Relaxed structures: Fd-3m Pd13Te3(111) on Fm-3m Cu(111)

1 cell of Pd13Te3(111) on 13 of Cu(111), with [1-10] along [3-41]; the film is strained by +1.0% and +1.0% in the plane and −0.5% along its normal. The learned potential PET-MAD placed the film on the substrate, for up to three pairs of terminations. DFT then relaxed up to 6 Å on each side of the interface, with the rest of the substrate held and the rest of the film rigid, and the same atoms of each slab alone.

The interface (78 Cu, 52 Pd and 12 Te atoms), relaxed in r2SCAN+rVV10:
142
Lattice="-2.5239 8.7432 0 -6.3098 -6.5574 0 0 0 38.4" pbc="T T F"
Cu -6.309 -3.648 6.598
Cu -3.785 -3.648 6.598
Cu -7.571 -1.462 6.598
Cu -5.047 -1.462 6.598
Cu -2.523 -1.462 6.598
Cu -6.309 0.724 6.598
Cu -3.785 0.724 6.598
Cu -1.261 0.724 6.598
Cu -7.571 2.909 6.598
Cu -5.047 2.909 6.598
Cu -2.523 2.909 6.598
Cu -3.785 5.095 6.598
Cu -2.523 7.281 6.598
Cu -6.31 -5.106 8.625
Cu -5.048 -2.92 8.625
Cu -6.31 -0.734 8.625
Cu -3.786 -0.734 8.625
Cu -1.262 -0.734 8.625
Cu -7.572 1.452 8.625
Cu -5.048 1.452 8.625
Cu -2.524 1.452 8.625
Cu -6.31 3.638 8.625
Cu -3.786 3.638 8.625
Cu -1.262 3.638 8.625
Cu -5.048 5.823 8.625
Cu -2.524 5.823 8.625
Cu -5.043 -4.369 10.658
Cu -6.305 -2.184 10.658
Cu -3.781 -2.184 10.658
Cu -7.567 0.002 10.658
Cu -5.043 0.002 10.658
Cu -2.519 0.002 10.658
Cu -8.829 2.188 10.658
Cu -6.305 2.188 10.658
Cu -3.781 2.188 10.658
Cu -1.257 2.188 10.658
Cu -5.043 4.374 10.658
Cu -2.519 4.374 10.658
Cu -3.781 6.559 10.658
Cu -6.319 -3.626 12.722
Cu -3.799 -3.621 12.732
Cu -5.063 -1.452 12.716
Cu -7.589 -1.441 12.708
Cu -2.542 -1.445 12.724
Cu -6.319 0.73 12.694
Cu -1.273 0.746 12.712
Cu -3.799 0.751 12.713
Cu -7.591 2.941 12.703
Cu -5.084 2.924 12.7
Cu -2.538 2.933 12.696
Cu -3.814 5.119 12.702
Cu -2.547 7.304 12.69
Cu -7.579 1.484 14.689
Cu -2.508 1.505 14.747
Cu -3.835 3.66 14.696
Cu -2.563 5.883 14.723
Cu -6.316 -5.053 14.788
Cu -5.055 -2.887 14.818
Cu -6.305 -0.72 14.768
Cu -3.806 -0.675 14.751
Cu -1.283 -0.712 14.768
Cu -5.076 1.478 14.755
Cu -6.35 3.688 14.78
Cu -1.259 3.674 14.752
Cu -5.04 5.874 14.821
Cu -2.611 4.391 16.619
Cu -7.591 0.019 16.691
Cu -8.794 2.17 16.702
Cu -3.762 2.208 16.727
Cu -3.793 -2.048 16.773
Cu -2.522 0.056 16.767
Cu -6.373 2.211 16.765
Cu -5.073 4.377 16.79
Cu -6.326 -2.146 16.89
Cu -5.063 0.058 16.884
Cu -1.265 2.257 16.887
Cu -5.085 -4.345 16.961
Cu -3.797 6.643 17.322
Pd -1.766 5.166 18.749
Pd -1.088 0.526 18.794
Pd -5.048 1.851 18.844
Pd -3.627 -3.329 18.857
Pd -7.675 1.22 18.928
Pd -3.596 -0.54 19.072
Pd -6.359 -3.508 19.191
Te -4.011 4.139 19.478
Pd -3.887 6.737 20.13
Te -5.911 -0.959 20.235
Pd -2.666 2.096 20.348
Pd -7.128 3.382 20.392
Te -0.687 0.41 21.342
Pd -4.089 -2.649 21.378
Pd -5.215 1.4 21.418
Pd -2.036 4.729 21.408
Pd -7.846 0.825 21.918
Pd -4.735 4.09 21.914
Pd -6.546 -3.765 22.037
Pd -3.083 -0.218 21.989
Pd -5.93 -1.051 23.019
Pd -4.022 6.502 23.101
Pd -2.864 2.353 23.158
Pd -7.067 3.34 23.188
Te -4.037 -2.857 23.965
Pd -0.882 0.421 23.964
Te -5.299 1.514 23.964
Te -2.144 4.792 23.964
Pd -6.528 -3.452 24.782
Pd -3.539 -0.345 24.782
Pd -7.724 0.689 24.782
Pd -4.668 4.064 24.872
Pd -2.608 2.087 25.879
Pd -7.411 3.268 25.879
Pd -3.987 6.837 25.879
Pd -5.93 -1.036 26.021
Pd -3.938 -2.955 26.615
Pd -5.266 1.649 26.614
Pd -2.278 4.755 26.615
Te -0.882 0.421 26.702
Pd -6.561 -3.596 27.631
Pd -3.393 -0.301 27.634
Pd -7.829 0.797 27.632
Te -4.666 4.064 27.636
Te -5.922 -1.035 28.511
Pd -2.85 2.324 28.718
Pd -7.082 3.366 28.719
Pd -4.059 6.509 28.72
Pd -0.879 0.424 29.201
Pd -4.191 -2.705 29.262
Pd -5.345 1.302 29.265
Pd -1.925 4.859 29.261
Pd -4.662 4.067 30.361
Pd -6.575 -3.664 30.544
Pd -3.316 -0.282 30.546
Pd -7.877 0.852 30.543
Pd -5.922 -1.028 31.111
Te -2.767 2.246 31.372
Te -7.183 3.344 31.375
Te -4.026 6.613 31.375
Pd -3.997 -2.879 31.852
Pd -0.874 0.425 31.851
Pd -5.281 1.566 31.855
Pd -2.173 4.783 31.852

The strained slab of Fd-3m Pd13Te3(111) alone (52 Pd and 12 Te atoms), relaxed in r2SCAN+rVV10:
64
Lattice="-2.5239 8.7432 0 -6.3098 -6.5574 0 0 0 26.88" pbc="T T F"
Pd -3.941 -2.961 6.897
Pd -5.271 1.665 6.888
Pd -2.295 4.75 6.897
Pd -0.893 0.419 6.988
Te -4.676 4.068 7.43
Pd -6.539 -3.461 7.547
Pd -3.531 -0.341 7.538
Pd -7.746 0.703 7.537
Te -5.939 -1.03 8.175
Pd -2.782 2.249 8.363
Pd -7.201 3.342 8.364
Pd -4.042 6.632 8.375
Te -0.883 0.452 9.444
Pd -4.121 -2.757 9.532
Pd -5.335 1.407 9.526
Pd -2.041 4.846 9.532
Pd -4.674 4.078 9.962
Pd -6.617 -3.776 10.236
Pd -3.196 -0.227 10.22
Pd -7.989 0.959 10.22
Pd -5.934 -1.015 11.037
Pd -2.899 2.365 11.266
Pd -7.043 3.391 11.266
Pd -4.077 6.489 11.255
Te -4.043 -2.841 12.1
Pd -0.887 0.437 12.099
Te -5.305 1.53 12.099
Te -2.15 4.809 12.099
Pd -6.533 -3.436 12.917
Pd -3.544 -0.329 12.917
Pd -7.729 0.705 12.917
Pd -4.673 4.08 13.007
Pd -2.614 2.103 14.015
Pd -7.416 3.284 14.014
Pd -3.992 6.853 14.014
Pd -5.935 -1.02 14.156
Pd -3.943 -2.939 14.75
Pd -5.271 1.665 14.75
Pd -2.283 4.771 14.75
Te -0.888 0.437 14.837
Pd -6.566 -3.58 15.766
Pd -3.398 -0.285 15.769
Pd -7.834 0.813 15.768
Te -4.671 4.08 15.771
Te -5.927 -1.019 16.646
Pd -2.855 2.34 16.853
Pd -7.087 3.382 16.854
Pd -4.064 6.525 16.855
Pd -0.884 0.44 17.337
Pd -4.196 -2.689 17.397
Pd -5.35 1.318 17.401
Pd -1.93 4.875 17.396
Pd -4.668 4.084 18.496
Pd -6.58 -3.648 18.679
Pd -3.321 -0.266 18.682
Pd -7.883 0.868 18.678
Pd -5.927 -1.012 19.247
Te -2.773 2.262 19.507
Te -7.188 3.36 19.51
Te -4.031 6.629 19.51
Pd -4.002 -2.863 19.987
Pd -0.88 0.441 19.986
Pd -5.286 1.582 19.99
Pd -2.179 4.799 19.987

The interface (78 Cu, 52 Pd and 12 Te atoms), relaxed in r2SCAN+rVV10:
142
Lattice="-2.5239 8.7432 0 -6.3098 -6.5574 0 0 0 40.32" pbc="T T F"
Cu -6.309 -3.648 7.444
Cu -3.785 -3.648 7.444
Cu -7.571 -1.462 7.444
Cu -5.047 -1.462 7.444
Cu -2.523 -1.462 7.444
Cu -6.309 0.724 7.444
Cu -3.785 0.724 7.444
Cu -1.261 0.724 7.444
Cu -7.571 2.909 7.444
Cu -5.047 2.909 7.444
Cu -2.523 2.909 7.444
Cu -3.785 5.095 7.444
Cu -2.523 7.281 7.444
Cu -6.31 -5.106 9.472
Cu -5.048 -2.92 9.472
Cu -6.31 -0.734 9.472
Cu -3.786 -0.734 9.472
Cu -1.262 -0.734 9.472
Cu -7.572 1.452 9.472
Cu -5.048 1.452 9.472
Cu -2.524 1.452 9.472
Cu -6.31 3.638 9.472
Cu -3.786 3.638 9.472
Cu -1.262 3.638 9.472
Cu -5.048 5.823 9.472
Cu -2.524 5.823 9.472
Cu -5.043 -4.369 11.504
Cu -6.305 -2.184 11.504
Cu -3.781 -2.184 11.504
Cu -7.567 0.002 11.504
Cu -5.043 0.002 11.504
Cu -2.519 0.002 11.504
Cu -8.829 2.188 11.504
Cu -6.305 2.188 11.504
Cu -3.781 2.188 11.504
Cu -1.257 2.188 11.504
Cu -5.043 4.374 11.504
Cu -2.519 4.374 11.504
Cu -3.781 6.559 11.504
Cu -6.3 -3.621 13.523
Cu -7.595 -1.437 13.535
Cu -1.284 0.755 13.541
Cu -7.573 2.923 13.547
Cu -2.54 2.92 13.539
Cu -3.816 5.113 13.549
Cu -2.544 7.309 13.54
Cu -3.801 -3.644 13.586
Cu -5.053 -1.451 13.578
Cu -2.551 -1.448 13.573
Cu -6.312 0.735 13.556
Cu -3.8 0.732 13.588
Cu -5.074 2.912 13.566
Cu -6.283 -5.044 15.533
Cu -1.222 3.65 15.513
Cu -6.347 -0.719 15.592
Cu -1.294 -0.661 15.567
Cu -7.546 1.476 15.569
Cu -2.552 1.484 15.64
Cu -3.809 3.64 15.559
Cu -5.078 5.848 15.638
Cu -2.566 5.868 15.572
Cu -5.035 -2.871 15.666
Cu -3.793 -0.709 15.688
Cu -5.068 1.489 15.665
Cu -6.306 3.634 15.681
Cu -2.443 4.252 17.432
Cu -6.255 -6.46 17.458
Cu -5.185 0.011 17.602
Cu -7.66 0.066 17.608
Cu -1.216 2.157 17.564
Cu -3.846 6.721 17.58
Cu -5.008 -4.355 17.659
Cu -6.302 -2.151 17.718
Cu -4.919 4.369 17.654
Cu -3.798 -2.141 17.841
Cu -2.536 0.05 17.808
Cu -3.787 2.179 17.76
Cu -6.255 2.188 18.438
Pd -2.951 5.434 19.44
Pd -1.236 3.388 19.735
Pd -2.387 8.006 19.717
Pd -4.217 0.535 19.764
Pd -6.159 4.759 19.766
Pd -6.681 -0.495 19.85
Pd -2.504 -1.477 20.072
Pd -3.997 3.094 20.253
Te -5.89 -4.908 20.593
Pd -6.415 1.986 21.184
Pd -5.225 -2.243 21.307
Pd -2.101 1.123 21.371
Te -3.791 5.5 21.747
Te -4.703 0.213 22.312
Pd -1.772 3.759 22.384
Pd -2.777 7.918 22.413
Pd -6.052 4.49 22.468
Pd -2.918 -1.458 23.024
Pd -7.055 -0.374 23
Pd -6.151 -4.72 23.088
Pd -4.149 2.573 23.094
Pd -5.381 -2.333 24.201
Pd -6.765 2.198 24.151
Pd -2.142 0.995 24.255
Pd -3.434 5.376 24.315
Pd -4.736 0.281 25.037
Te -1.582 3.561 25.037
Te -5.999 4.653 25.037
Te -2.844 7.932 25.037
Pd -5.998 -4.819 25.945
Pd -2.744 -1.637 25.855
Pd -7.393 -0.484 25.855
Pd -4.072 2.965 25.855
Pd -5.317 -2.046 26.952
Pd -2.431 0.943 26.952
Pd -6.463 1.948 26.952
Pd -3.474 5.381 27.093
Pd -1.482 3.463 27.687
Pd -6.132 4.615 27.687
Pd -2.81 8.067 27.687
Te -4.737 0.281 27.774
Te -5.995 -4.821 28.695
Pd -2.855 -1.524 28.703
Pd -7.243 -0.438 28.703
Pd -4.106 2.816 28.701
Te -3.473 5.384 29.581
Pd -5.395 -2.379 29.726
Pd -2.095 1.043 29.724
Pd -6.708 2.186 29.727
Pd -1.736 3.712 30.335
Pd -5.789 4.718 30.334
Pd -2.888 7.723 30.339
Pd -4.729 0.284 30.386
Pd -5.993 -4.813 31.461
Pd -2.889 -1.483 31.593
Pd -7.184 -0.423 31.593
Pd -4.12 2.769 31.59
Pd -3.467 5.391 32.189
Te -5.349 -2.228 32.336
Te -2.244 1.01 32.336
Te -6.596 2.08 32.337
Pd -1.519 3.518 32.919
Pd -6.064 4.638 32.921
Pd -2.822 8.017 32.922

The strained slab of Fd-3m Pd13Te3(111) alone (52 Pd and 12 Te atoms), relaxed in r2SCAN+rVV10:
64
Lattice="-2.5239 8.7432 0 -6.3098 -6.5574 0 0 0 28" pbc="T T F"
Pd -3.46 5.349 7.061
Pd -1.475 3.449 7.84
Pd -6.102 4.593 7.84
Pd -2.798 8.022 7.821
Pd -4.72 0.253 7.977
Te -5.984 -4.85 8.367
Pd -2.715 -1.662 8.558
Pd -7.388 -0.505 8.558
Pd -4.052 2.956 8.559
Pd -5.35 -2.288 9.351
Pd -2.186 0.992 9.352
Pd -6.618 2.089 9.352
Te -3.457 5.362 9.526
Te -4.715 0.283 10.427
Pd -1.635 3.625 10.524
Pd -5.88 4.676 10.524
Pd -2.853 7.805 10.511
Pd -5.983 -4.841 10.924
Pd -2.997 -1.394 11.243
Pd -7.017 -0.399 11.243
Pd -4.141 2.604 11.253
Pd -3.459 5.362 12.248
Pd -5.39 -2.443 12.255
Pd -2.035 1.034 12.271
Pd -6.737 2.197 12.271
Pd -4.721 0.261 13.12
Te -1.567 3.54 13.12
Te -5.984 4.632 13.12
Te -2.829 7.911 13.12
Pd -2.729 -1.657 13.938
Pd -7.378 -0.505 13.938
Pd -4.058 2.945 13.938
Pd -5.983 -4.84 14.028
Pd -5.302 -2.067 15.035
Pd -2.416 0.922 15.035
Pd -6.448 1.927 15.035
Pd -3.459 5.361 15.177
Pd -1.467 3.442 15.771
Pd -6.118 4.595 15.77
Pd -2.795 8.046 15.77
Te -4.722 0.261 15.857
Te -5.98 -4.841 16.778
Pd -2.84 -1.544 16.786
Pd -7.228 -0.459 16.786
Pd -4.091 2.795 16.784
Te -3.458 5.363 17.664
Pd -5.38 -2.4 17.809
Pd -2.08 1.022 17.807
Pd -6.694 2.166 17.81
Pd -1.721 3.692 18.418
Pd -5.774 4.698 18.418
Pd -2.873 7.703 18.423
Pd -4.714 0.263 18.47
Pd -5.979 -4.834 19.545
Pd -2.874 -1.503 19.676
Pd -7.169 -0.443 19.676
Pd -4.105 2.749 19.673
Pd -3.452 5.37 20.272
Te -5.334 -2.248 20.419
Te -2.229 0.99 20.419
Te -6.581 2.059 20.421
Pd -1.504 3.498 21.002
Pd -6.049 4.617 21.004
Pd -2.807 7.997 21.005

The interface (78 Cu, 52 Pd and 12 Te atoms), relaxed in r2SCAN+rVV10:
142
Lattice="-2.5239 8.7432 0 -6.3098 -6.5574 0 0 0 38.4" pbc="T T F"
Cu -6.309 -3.648 6.519
Cu -3.785 -3.648 6.519
Cu -7.571 -1.462 6.519
Cu -5.047 -1.462 6.519
Cu -2.523 -1.462 6.519
Cu -6.309 0.724 6.519
Cu -3.785 0.724 6.519
Cu -1.261 0.724 6.519
Cu -7.571 2.909 6.519
Cu -5.047 2.909 6.519
Cu -2.523 2.909 6.519
Cu -3.785 5.095 6.519
Cu -2.523 7.281 6.519
Cu -6.31 -5.106 8.547
Cu -5.048 -2.92 8.547
Cu -6.31 -0.734 8.547
Cu -3.786 -0.734 8.547
Cu -1.262 -0.734 8.547
Cu -7.572 1.452 8.547
Cu -5.048 1.452 8.547
Cu -2.524 1.452 8.547
Cu -6.31 3.638 8.547
Cu -3.786 3.638 8.547
Cu -1.262 3.638 8.547
Cu -5.048 5.823 8.547
Cu -2.524 5.823 8.547
Cu -5.043 -4.369 10.579
Cu -6.305 -2.184 10.579
Cu -3.781 -2.184 10.579
Cu -7.567 0.002 10.579
Cu -5.043 0.002 10.579
Cu -2.519 0.002 10.579
Cu -8.829 2.188 10.579
Cu -6.305 2.188 10.579
Cu -3.781 2.188 10.579
Cu -1.257 2.188 10.579
Cu -5.043 4.374 10.579
Cu -2.519 4.374 10.579
Cu -3.781 6.559 10.579
Cu -6.328 -3.635 12.646
Cu -3.799 -3.634 12.62
Cu -7.586 -1.454 12.632
Cu -5.063 -1.453 12.62
Cu -2.539 -1.447 12.62
Cu -3.799 0.74 12.646
Cu -1.281 0.736 12.632
Cu -6.316 0.753 12.627
Cu -7.606 2.922 12.624
Cu -5.058 2.922 12.63
Cu -2.537 2.924 12.634
Cu -3.8 5.104 12.644
Cu -2.527 7.279 12.627
Cu -6.314 -0.683 14.632
Cu -1.245 -0.741 14.64
Cu -6.359 3.644 14.63
Cu -6.355 -5.072 14.712
Cu -5.036 -2.905 14.671
Cu -3.815 -0.724 14.675
Cu -7.581 1.477 14.671
Cu -5.033 1.494 14.722
Cu -2.532 1.502 14.698
Cu -3.776 3.634 14.701
Cu -1.297 3.657 14.71
Cu -2.544 5.804 14.711
Cu -5.064 5.873 14.672
Cu -5.105 4.348 16.54
Cu -6.314 -2.103 16.572
Cu -2.459 -0.002 16.556
Cu -5.064 -4.351 16.733
Cu -7.588 -0.009 16.659
Cu -5.046 0.03 16.749
Cu -0.006 0.019 16.7
Cu -6.305 2.202 16.709
Cu -3.788 -2.163 16.842
Cu -3.789 6.537 16.77
Cu -3.788 2.195 16.928
Cu -1.274 2.196 16.878
Cu -2.514 4.359 16.937
Pd -6.203 -3.124 18.778
Pd -3.381 0.195 18.781
Pd -7.591 1.363 18.795
Pd -4.38 4.811 18.787
Pd -2.532 2.79 19.164
Te -5.818 -0.543 19.438
Te -6.833 3.867 19.364
Te -3.829 7.338 19.406
Pd -5.093 2.023 20.148
Pd -1.979 5.397 20.126
Pd -0.543 1.018 20.172
Pd -3.806 -2.285 20.32
Pd -6.533 -3.004 21.409
Pd -3.046 0.502 21.397
Pd -4.312 4.453 21.409
Pd -7.588 1.323 21.481
Pd -6.966 4.033 22.003
Pd -3.926 7.126 22.04
Pd -5.533 -0.499 22.054
Te -2.525 2.842 22.13
Pd -5.093 2.122 23.042
Pd -1.884 5.402 23.033
Te -3.803 -2.291 23.054
Pd -0.624 0.986 23.05
Te -7.578 1.387 23.987
Pd -6.184 -2.948 24.073
Pd -3.196 0.159 24.073
Pd -4.523 4.763 24.073
Pd -2.531 2.844 24.667
Pd -5.854 -0.279 24.809
Pd -6.998 3.714 24.809
Pd -3.574 7.283 24.809
Pd -3.793 -2.256 25.815
Pd -0.737 1.118 25.906
Pd -4.923 2.153 25.906
Pd -1.934 5.26 25.906
Te -6.317 -2.985 26.724
Te -3.162 0.294 26.723
Pd -7.578 1.387 26.723
Te -4.424 4.666 26.724
Pd -5.569 -0.545 27.544
Pd -6.908 4.093 27.543
Pd -3.946 7.174 27.543
Pd -2.528 2.847 27.73
Pd -0.459 0.856 28.58
Pd -5.285 2.048 28.581
Pd -1.839 5.629 28.581
Pd -3.79 -2.256 28.858
Pd -6.445 -3.02 29.29
Pd -3.126 0.429 29.289
Pd -4.323 4.574 29.29
Te -7.577 1.385 29.461
Pd -5.679 -0.429 30.448
Pd -6.942 3.938 30.445
Pd -3.784 7.221 30.447
Te -2.524 2.847 30.638
Pd -0.712 1.107 31.266
Pd -4.935 2.152 31.267
Pd -1.919 5.285 31.268
Te -3.787 -2.255 31.392
Pd -6.178 -2.942 31.911
Pd -3.185 0.16 31.911
Pd -7.567 1.394 31.939
Pd -4.514 4.765 31.912

The strained slab of Fd-3m Pd13Te3(111) alone (52 Pd and 12 Te atoms), relaxed in r2SCAN+rVV10:
64
Lattice="-2.5239 8.7432 0 -6.3098 -6.5574 0 0 0 26.88" pbc="T T F"
Pd -6.293 -3.047 6.901
Pd -3.192 0.205 6.881
Pd -7.605 1.313 6.898
Pd -4.49 4.625 6.903
Te -5.703 -0.489 7.361
Te -6.974 3.862 7.356
Te -3.818 7.164 7.362
Pd -2.552 2.791 7.607
Pd -0.594 0.917 8.203
Pd -5.159 2.046 8.205
Pd -1.903 5.411 8.195
Pd -3.814 -2.308 8.339
Pd -6.557 -3.102 9.505
Pd -3.132 0.448 9.485
Pd -4.279 4.452 9.506
Pd -7.607 1.31 9.555
Pd -5.632 -0.57 10.013
Pd -6.945 3.977 9.995
Pd -3.92 7.124 10.014
Te -2.555 2.771 10.218
Te -3.816 -2.308 11.085
Pd -0.63 0.943 11.098
Pd -5.115 2.052 11.099
Pd -1.915 5.367 11.09
Te -7.599 1.341 12.039
Pd -6.204 -2.994 12.126
Pd -3.216 0.113 12.126
Pd -4.544 4.717 12.126
Pd -2.552 2.798 12.72
Pd -5.875 -0.325 12.862
Pd -7.019 3.668 12.862
Pd -3.595 7.237 12.861
Pd -3.814 -2.302 13.868
Pd -0.758 1.072 13.959
Pd -4.944 2.107 13.958
Pd -1.955 5.214 13.959
Te -6.338 -3.031 14.776
Te -3.183 0.248 14.776
Pd -7.599 1.341 14.776
Te -4.445 4.62 14.777
Pd -5.59 -0.591 15.597
Pd -6.929 4.047 15.595
Pd -3.967 7.128 15.596
Pd -2.549 2.801 15.783
Pd -0.48 0.81 16.633
Pd -5.306 2.002 16.634
Pd -1.86 5.583 16.634
Pd -3.811 -2.302 16.91
Pd -6.466 -3.066 17.343
Pd -3.147 0.383 17.342
Pd -4.344 4.528 17.342
Te -7.598 1.339 17.514
Pd -5.7 -0.475 18.501
Pd -6.962 3.892 18.498
Pd -3.805 7.175 18.499
Te -2.545 2.801 18.691
Pd -0.733 1.061 19.319
Pd -4.956 2.106 19.32
Pd -1.94 5.239 19.321
Te -3.807 -2.301 19.445
Pd -6.199 -2.988 19.964
Pd -3.206 0.114 19.963
Pd -7.587 1.348 19.992
Pd -4.535 4.719 19.965
